Relaxed crystal structures

Mg2SiO4 (Pmma), relaxed in r2SCAN:
{"group": "Pmma", "cell": {"a": 5.701, "b": 8.565, "c": 8.181}, "sites": [["Mg", "2e", 0.25, 0, 0.7204], ["Mg", "4k", 0.25, 0.3341, 0.7562], ["Mg", "4g", 0, 0.1629, 0], ["Mg", "2d", 0, 0.5, 0.5], ["Si", "4k", 0.25, 0.1747, 0.3675], ["Si", "2f", 0.25, 0.5, 0.1258], ["O", "2e", 0.25, 0, 0.9674], ["O", "2e", 0.25, 0, 0.4677], ["O", "4k", 0.25, 0.3231, 0.4966], ["O", "4k", 0.25, 0.3425, 0.0087], ["O", "8l", 0.0102, 0.1704, 0.2589], ["O", "4j", 0.0127, 0.5, 0.2461]]}

Mg2SiO4 (Pnma), relaxed in r2SCAN:
{"group": "Pnma", "cell": {"a": 9.267, "b": 2.775, "c": 9.984}, "sites": [["Mg", "4c", 0.7662, 0.25, 0.642], ["Mg", "4c", 0.4137, 0.25, 0.1013], ["Si", "4c", 0.4666, 0.25, 0.6218], ["O", "4c", 0.1449, 0.25, 0.1692], ["O", "4c", 0.1257, 0.25, 0.4572], ["O", "4c", 0.5799, 0.25, 0.7545], ["O", "4c", 0.4128, 0.25, 0.4515]]}
